Relaxed structures from a DFT study of HfCl4 adsorbed on Si(100)-(2×1), with one Br on each dimer atom

They can include metastable forms and reference structures, such as a clean host or a free molecule. Learned potentials proposed many of the starting structures, and made any amorphous part.

A slab (Br8Cl4H16HfSi56), relaxed in r2SCAN+rVV10 with the first 32 atoms held:
85
Lattice="10.8715 0 0 0 10.8715 0 0 0 32" pbc="T T F"
H 0.806 0.806 5.004
H 6.24 0.804 5
H 1.912 1.912 5.004
H 7.349 1.914 5
H 3.524 3.524 5.004
H 8.958 3.522 5
H 4.63 4.63 5.004
H 10.067 4.632 5
H 0.804 6.24 5
H 6.242 6.242 5.004
H 1.914 7.349 5
H 7.348 7.348 5.004
H 3.522 8.958 5
H 8.959 8.959 5.004
H 4.632 10.067 5
H 10.066 10.066 5.004
Si 0 0 5.927
Si 5.436 0 5.927
Si 2.718 2.718 5.927
Si 8.154 2.718 5.927
Si 0 5.436 5.927
Si 5.436 5.436 5.927
Si 2.718 8.154 5.927
Si 8.154 8.154 5.927
Si 4.077 1.359 7.286
Si 9.513 1.359 7.286
Si 1.359 4.077 7.286
Si 6.795 4.077 7.286
Si 4.077 6.795 7.286
Si 9.513 6.795 7.286
Si 1.359 9.513 7.286
Si 6.795 9.513 7.286
Si 8.133 0.021 8.643
Si 5.458 2.697 8.643
Si 10.85 2.74 8.641
Si 8.176 5.414 8.644
Si 2.696 5.459 8.643
Si 0.022 8.132 8.643
Si 5.415 8.176 8.64
Si 2.74 10.85 8.644
Si 1.357 1.359 9.92
Si 4.077 4.078 9.921
Si 6.795 6.798 9.92
Si 9.514 9.512 9.924
Si 6.796 1.359 10.077
Si 9.516 4.076 10.077
Si 1.359 6.795 10.079
Si 4.079 9.51 10.077
Si 0.001 0.001 11.246
Si 2.714 2.72 11.24
Si 5.435 5.441 11.24
Si 8.154 8.154 11.246
Si 8.158 2.716 11.473
Si 0.001 5.435 11.477
Si 2.72 8.153 11.477
Si 5.439 10.868 11.473
Si 9.579 1.291 12.729
Si 4.006 1.418 12.711
Si 1.426 4.012 12.729
Si 6.737 4.149 12.712
Si 4.143 6.729 12.73
Si 9.446 6.858 12.726
Si 6.864 9.448 12.73
Si 1.297 9.58 12.725
Si 2.213 0.508 13.938
Si 0.504 2.215 13.937
Si 4.937 3.218 13.898
Si 3.231 4.925 13.94
Si 7.646 5.943 13.938
Si 5.939 7.653 13.938
Si 10.375 8.652 13.931
Si 8.666 10.361 13.943
Br 2.735 0.011 16.039
Br 5.502 2.645 15.971
Br 10.846 2.736 16.03
Br 8.142 5.42 16.039
Br 0.043 8.111 16.017
Br 5.42 8.184 16.032
Br 2.761 5.396 16.058
Br 8.174 10.854 16.051
Cl 5.434 0.175 18.798
Cl 8.14 2.789 18.769
Cl 4.564 3.801 19.474
Hf 6.149 2.155 19.739
Cl 6.501 1.82 21.986

A slab (Br8Cl4H16HfSi56), relaxed in r2SCAN+rVV10 with the first 32 atoms held:
85
Lattice="10.8715 0 0 0 10.8715 0 0 0 32" pbc="T T F"
H 0.806 0.806 5.004
H 6.24 0.804 5
H 1.912 1.912 5.004
H 7.349 1.914 5
H 3.524 3.524 5.004
H 8.958 3.522 5
H 4.63 4.63 5.004
H 10.067 4.632 5
H 0.804 6.24 5
H 6.242 6.242 5.004
H 1.914 7.349 5
H 7.348 7.348 5.004
H 3.522 8.958 5
H 8.959 8.959 5.004
H 4.632 10.067 5
H 10.066 10.066 5.004
Si 0 0 5.927
Si 5.436 0 5.927
Si 2.718 2.718 5.927
Si 8.154 2.718 5.927
Si 0 5.436 5.927
Si 5.436 5.436 5.927
Si 2.718 8.154 5.927
Si 8.154 8.154 5.927
Si 4.077 1.359 7.286
Si 9.513 1.359 7.286
Si 1.359 4.077 7.286
Si 6.795 4.077 7.286
Si 4.077 6.795 7.286
Si 9.513 6.795 7.286
Si 1.359 9.513 7.286
Si 6.795 9.513 7.286
Si 8.132 0.022 8.643
Si 5.457 2.696 8.642
Si 10.85 2.74 8.644
Si 8.176 5.414 8.642
Si 2.696 5.458 8.643
Si 0.022 8.132 8.642
Si 5.414 8.176 8.643
Si 2.74 10.85 8.642
Si 1.36 1.359 9.922
Si 4.077 4.075 9.921
Si 6.795 6.793 9.921
Si 9.514 9.512 9.921
Si 6.794 1.361 10.077
Si 9.512 4.078 10.078
Si 1.357 6.795 10.078
Si 4.075 9.514 10.077
Si 0.003 -0.001 11.243
Si 2.718 2.718 11.244
Si 5.437 5.433 11.241
Si 8.156 8.152 11.242
Si 5.433 0.003 11.473
Si 8.152 2.72 11.475
Si 10.87 5.437 11.476
Si 2.715 8.156 11.474
Si 9.579 1.295 12.719
Si 4.01 1.426 12.728
Si 1.424 4.012 12.724
Si 6.728 4.143 12.729
Si 4.14 6.727 12.716
Si 9.447 6.861 12.729
Si 6.86 9.449 12.714
Si 1.293 9.579 12.73
Si 2.212 0.507 13.94
Si 0.502 2.215 13.934
Si 4.928 3.225 13.938
Si 3.22 4.934 13.933
Si 7.645 5.944 13.937
Si 5.938 7.651 13.917
Si 10.364 8.662 13.939
Si 8.656 10.369 13.922
Br 8.127 0.036 16.012
Br 5.439 2.708 16.038
Br 10.845 2.739 16.027
Br 8.14 5.449 16.046
Br 2.696 5.459 16.027
Br 5.385 8.175 16.004
Br 10.859 8.164 16.046
Br 2.725 10.868 16.041
Cl 7.797 8.382 19.005
Cl 6.724 1.13 19.156
Cl 4.124 9.272 19.17
Hf 6.248 9.856 19.849
Cl 6.329 9.785 22.145

A slab (Br8Cl4H16HfSi56), relaxed in r2SCAN+rVV10 with the first 32 atoms held:
85
Lattice="10.8715 0 0 0 10.8715 0 0 0 32" pbc="T T F"
H 0.806 0.806 5.004
H 6.24 0.804 5
H 1.912 1.912 5.004
H 7.349 1.914 5
H 3.524 3.524 5.004
H 8.958 3.522 5
H 4.63 4.63 5.004
H 10.067 4.632 5
H 0.804 6.24 5
H 6.242 6.242 5.004
H 1.914 7.349 5
H 7.348 7.348 5.004
H 3.522 8.958 5
H 8.959 8.959 5.004
H 4.632 10.067 5
H 10.066 10.066 5.004
Si 0 0 5.927
Si 5.436 0 5.927
Si 2.718 2.718 5.927
Si 8.154 2.718 5.927
Si 0 5.436 5.927
Si 5.436 5.436 5.927
Si 2.718 8.154 5.927
Si 8.154 8.154 5.927
Si 4.077 1.359 7.286
Si 9.513 1.359 7.286
Si 1.359 4.077 7.286
Si 6.795 4.077 7.286
Si 4.077 6.795 7.286
Si 9.513 6.795 7.286
Si 1.359 9.513 7.286
Si 6.795 9.513 7.286
Si 8.132 0.022 8.644
Si 5.459 2.695 8.642
Si 10.85 2.74 8.642
Si 8.175 5.414 8.643
Si 2.696 5.458 8.643
Si 0.021 8.134 8.643
Si 5.414 8.176 8.642
Si 2.74 10.85 8.643
Si 1.359 1.359 9.921
Si 4.079 4.076 9.919
Si 6.795 6.796 9.921
Si 9.512 9.514 9.925
Si 6.795 1.359 10.08
Si 9.511 4.075 10.077
Si 1.358 6.796 10.076
Si 4.079 9.514 10.077
Si -0.001 0.003 11.245
Si 2.721 2.716 11.239
Si 5.438 5.434 11.24
Si 8.152 8.154 11.246
Si 5.438 0 11.478
Si 8.154 2.717 11.479
Si 10.869 5.437 11.471
Si 2.718 8.156 11.471
Si 9.578 1.293 12.732
Si 4.011 1.425 12.726
Si 1.424 4.011 12.714
Si 6.73 4.144 12.727
Si 4.143 6.73 12.715
Si 9.445 6.859 12.724
Si 6.862 9.448 12.732
Si 1.295 9.581 12.722
Si 2.211 0.507 13.936
Si 0.507 2.22 13.933
Si 4.93 3.225 13.932
Si 3.222 4.932 13.921
Si 7.646 5.944 13.939
Si 5.934 7.649 13.932
Si 10.375 8.651 13.931
Si 8.665 10.361 13.943
Cl 2.714 5.436 15.856
Br 8.155 0.001 16.044
Br 5.429 2.726 16.038
Br 0.014 2.778 16.026
Br 8.15 5.44 16.043
Br 0.06 8.094 16.009
Br 5.379 8.145 16.024
Br 2.719 10.868 16.036
Cl 2.706 2.704 18.779
Cl 5.19 5.549 18.787
Br 1.36 6.359 19.113
Hf 3.183 4.791 19.615
Cl 3.376 4.619 21.898
